Relaxed point defects in BP (F-43m)

Each is one defect in a periodic cell, named by the atoms that it adds and removes. Nearby atoms may have rearranged, and its site needn't be the most stable one. Unless it was free, the lattice is the bulk crystal's, which may come from another functional.

One interstitial H atom (B27HP27, charge +1), loosely relaxed in r2SCAN:
55
Lattice="-6.8055 0 6.8055 0 6.8055 6.8055 -6.8055 6.8055 0" pbc="T T T"
B -0.02 2.292 2.31
B -2.24 4.51 2.3
B -4.489 6.757 2.356
P -3.407 3.392 3.394
P -5.7 5.656 3.382
P -7.959 7.94 3.397
B -2.275 2.271 4.543
B -4.537 4.547 4.516
B -0.003 4.543 4.546
B -6.808 6.815 4.523
P -5.687 3.427 5.626
P -7.942 5.673 5.639
P -3.412 5.68 5.649
P -10.222 7.939 5.658
P -5.675 7.943 5.653
P -7.946 10.213 5.664
B -4.553 2.31 6.769
B -6.806 4.55 6.786
B -2.281 4.545 6.791
B -9.065 6.804 6.792
B -4.543 6.811 6.792
B -6.81 9.075 6.793
B -4.538 11.333 6.796
P -12.596 8.057 7.848
P -7.94 3.403 7.9
P -10.133 5.594 7.907
P -5.677 5.68 7.919
H -11.388 6.962 7.925
P -7.941 7.942 7.921
P -3.411 7.944 7.919
P -10.222 10.222 7.919
P -5.676 10.205 7.92
P -7.957 12.486 7.918
B -9.081 9.082 9.045
B -6.819 11.344 9.042
B -4.546 4.548 9.063
B -6.809 6.808 9.063
B -2.28 6.813 9.063
B -4.541 9.076 9.063
P -7.929 5.676 10.203
P -5.677 7.944 10.186
P -10.195 7.964 10.196
P -12.476 10.228 10.205
P -7.951 10.216 10.176
P -10.218 12.485 10.189
B -9.081 6.806 11.327
B -4.545 6.812 11.332
B -11.351 9.078 11.333
B -6.816 9.083 11.316
B -9.081 11.347 11.322
P -7.96 7.953 12.437
P -10.211 10.21 12.449
P -12.476 12.489 12.467
B -6.843 6.817 13.581
B -9.086 9.074 13.593

One interstitial H atom (B64HP64, charge -1), relaxed in r2SCAN:
129
Lattice="-9.074 0 9.074 0 9.074 9.074 -9.074 9.074 0" pbc="T T T"
B -6.808 6.802 0.023
B -4.536 6.804 2.268
P -3.403 3.404 3.401
P -5.672 5.672 3.402
P -7.94 7.942 3.402
P -10.209 10.211 3.4
B -4.537 4.535 4.535
B -6.806 6.804 4.536
B -9.073 9.073 4.536
B -11.341 11.342 4.539
B -9.065 13.615 4.55
P -5.672 3.404 5.669
P -7.941 5.671 5.669
P -3.404 5.673 5.67
P -10.208 7.94 5.669
P -5.67 7.942 5.669
P -12.478 10.208 5.669
P -7.938 10.211 5.669
P -10.205 12.481 5.672
B -6.804 0.022 6.806
B -4.535 2.269 6.804
B -6.807 4.534 6.805
B -2.27 4.535 6.805
B -13.583 6.804 6.802
B -9.073 6.802 6.804
B -4.537 6.805 6.805
B -0.026 6.801 6.809
B -11.34 9.073 6.804
B -6.804 9.073 6.804
B -9.075 11.339 6.805
B -6.806 13.581 6.806
P -7.941 3.402 7.94
P -10.21 5.671 7.939
P -5.672 5.672 7.939
P -12.471 7.943 7.937
P -7.939 7.941 7.938
P -3.401 7.942 7.94
P -14.745 10.217 7.938
P -10.21 10.211 7.938
P -5.67 10.212 7.939
P -12.476 12.477 7.938
P -7.941 12.472 7.938
P -10.217 14.748 7.94
B -9.073 4.535 9.073
B -11.341 6.805 9.073
B -6.805 6.804 9.073
B -13.614 9.071 9.071
B -9.073 9.072 9.072
B -4.537 9.073 9.072
B -15.878 11.34 9.075
B -11.342 11.341 9.074
B -6.807 11.341 9.074
B -13.61 13.609 9.073
B -9.073 13.612 9.073
B -11.343 15.877 9.075
B -9.069 18.137 9.073
P -10.209 3.403 10.207
P -12.48 5.673 10.204
P -7.94 5.672 10.208
P -14.749 7.94 10.213
P -10.208 7.94 10.208
P -5.67 7.942 10.209
P -17.018 10.207 10.206
P -12.479 10.208 10.206
P -7.937 10.21 10.208
P -3.401 10.211 10.207
P -14.748 12.477 10.208
P -10.207 12.479 10.208
P -5.67 12.481 10.204
P -12.476 14.749 10.208
P -7.94 14.75 10.215
P -10.207 17.019 10.206
B -11.341 4.54 11.342
B -9.074 6.805 11.341
B -15.879 9.074 11.341
B -11.342 9.073 11.341
B -6.806 9.074 11.341
B -18.142 11.344 11.343
B -13.611 11.34 11.341
B -9.073 11.34 11.342
B -4.542 11.339 11.341
B -15.877 13.608 11.341
B -11.342 13.609 11.341
B -6.807 13.608 11.341
B -13.609 15.876 11.341
B -9.077 15.877 11.342
B -11.344 18.142 11.342
P -10.202 5.672 12.482
P -12.476 7.939 12.475
P -7.937 7.941 12.473
P -14.748 10.21 12.475
P -10.207 10.209 12.479
P -5.668 10.204 12.481
P -17.015 12.485 12.483
P -12.477 12.478 12.477
P -7.937 12.477 12.476
P -14.745 14.748 12.47
P -10.21 14.75 12.475
P -12.481 17.018 12.48
B -11.342 6.805 13.609
B -6.801 6.802 13.583
B -13.609 9.074 13.608
B -9.071 9.071 13.614
B -15.876 11.342 13.608
B -11.342 11.34 13.612
B -6.806 11.339 13.608
B -13.61 13.611 13.61
B -9.076 13.607 13.608
B -11.342 15.876 13.607
B -13.61 18.14 13.616
P -10.212 7.94 14.748
P -12.477 10.21 14.749
P -7.937 10.214 14.748
P -14.747 12.475 14.746
P -10.208 12.477 14.749
P -12.471 14.749 14.745
P -16.984 14.772 14.773
P -14.769 16.988 14.769
B -11.341 9.074 15.878
B -13.609 11.343 15.876
B -9.076 11.338 15.878
B -11.343 13.607 15.877
H -15.884 15.906 15.871
P -10.203 10.203 17.019
P -12.484 12.484 17.017
P -14.77 14.77 16.986
P -16.992 16.989 16.99
B -11.343 11.342 18.14
B -13.623 13.618 18.138

One interstitial H atom (B64HP64, atomic moments summing to 0.5 μB), relaxed in r2SCAN:
129
Lattice="-9.074 0 9.074 0 9.074 9.074 -9.074 9.074 0" pbc="T T T"
B -0.009 0.007 0.006
B -2.268 2.267 0.001
B -4.529 4.525 0.004
B -6.806 6.804 0.016
B -4.536 2.267 2.269
B -6.804 4.534 2.27
B -2.269 4.535 2.269
B -9.076 6.805 2.269
B -4.535 6.803 2.269
B -11.342 9.073 2.268
B -6.806 9.074 2.269
B -9.074 11.34 2.268
P -3.403 3.404 3.404
P -5.671 5.673 3.404
P -7.941 7.942 3.403
P -10.209 10.21 3.403
B -4.53 0.003 4.527
B -6.805 2.268 4.536
B -9.074 4.536 4.537
B -4.536 4.535 4.537
B -0.004 4.529 4.528
B -6.806 6.804 4.537
B -2.269 6.804 4.536
B -9.074 9.073 4.537
B -4.537 9.072 4.537
B -11.342 11.341 4.538
B -6.806 11.339 4.536
P -5.671 3.404 5.672
P -7.94 5.673 5.672
P -3.402 5.672 5.672
P -10.21 7.942 5.671
P -5.672 7.941 5.672
P -12.479 10.209 5.668
P -7.941 10.21 5.672
P -10.207 12.48 5.668
B -6.806 0.015 6.806
B -9.075 2.269 6.806
B -11.34 4.534 6.806
B -6.805 4.535 6.805
B -13.592 6.803 6.804
B -9.075 6.805 6.805
B -4.536 6.804 6.806
B -0.018 6.804 6.806
B -11.343 9.074 6.804
B -6.806 9.073 6.805
B -2.27 9.074 6.806
B -13.609 11.34 6.805
B -9.076 11.341 6.805
B -4.536 11.338 6.806
B -11.341 13.608 6.805
B -6.805 13.589 6.806
P -7.94 3.405 7.941
P -10.208 5.673 7.94
P -5.671 5.672 7.94
P -12.473 7.943 7.942
P -7.941 7.942 7.94
P -3.403 7.941 7.941
P -14.745 10.214 7.942
P -10.209 10.21 7.939
P -5.672 10.209 7.941
P -12.477 12.479 7.939
P -7.942 12.473 7.943
P -10.214 14.747 7.943
B -6.806 2.268 9.076
B -9.074 4.535 9.074
B -11.342 6.802 9.075
B -6.805 6.804 9.073
B -13.612 9.072 9.074
B -9.075 9.073 9.074
B -4.536 9.073 9.074
B -11.342 11.341 9.073
B -6.804 11.34 9.076
B -13.61 13.609 9.074
B -9.073 13.611 9.074
B -11.343 15.88 9.076
P -10.208 3.404 10.209
P -12.478 5.671 10.209
P -7.94 5.673 10.208
P -14.746 7.942 10.214
P -10.209 7.942 10.208
P -5.671 7.941 10.208
P -17.016 10.21 10.209
P -12.477 10.21 10.208
P -7.94 10.21 10.209
P -3.403 10.21 10.21
P -14.745 12.478 10.208
P -10.209 12.479 10.209
P -5.67 12.478 10.21
P -12.477 14.748 10.209
P -7.941 14.747 10.215
P -10.208 17.019 10.209
B -6.806 4.534 11.34
B -9.075 6.803 11.341
B -4.535 6.805 11.341
B -11.343 9.072 11.343
B -6.804 9.074 11.34
B -13.611 11.34 11.343
B -9.073 11.342 11.342
B -11.342 13.61 11.342
P -10.209 5.673 12.476
P -12.478 7.941 12.478
P -7.942 7.944 12.472
P -14.746 10.209 12.477
P -10.208 10.21 12.477
P -5.671 10.211 12.476
P -17.014 12.476 12.475
P -12.477 12.479 12.477
P -7.94 12.479 12.478
P -14.743 14.745 12.47
P -10.208 14.748 12.477
P -12.475 17.017 12.475
B -6.804 6.803 13.591
B -9.073 9.072 13.611
B -11.342 11.341 13.611
B -13.611 13.61 13.611
B -11.342 15.879 13.609
P -10.213 7.944 14.745
P -12.477 10.21 14.745
P -7.942 10.215 14.745
P -14.743 12.472 14.744
P -10.208 12.479 14.745
P -17.015 14.744 14.745
P -12.471 14.745 14.743
P -14.743 17.017 14.743
H -15.878 15.881 15.853
P -10.211 10.212 17.013
P -12.474 12.475 17.013
P -14.743 14.743 17.017
P -17.018 17.019 17.019
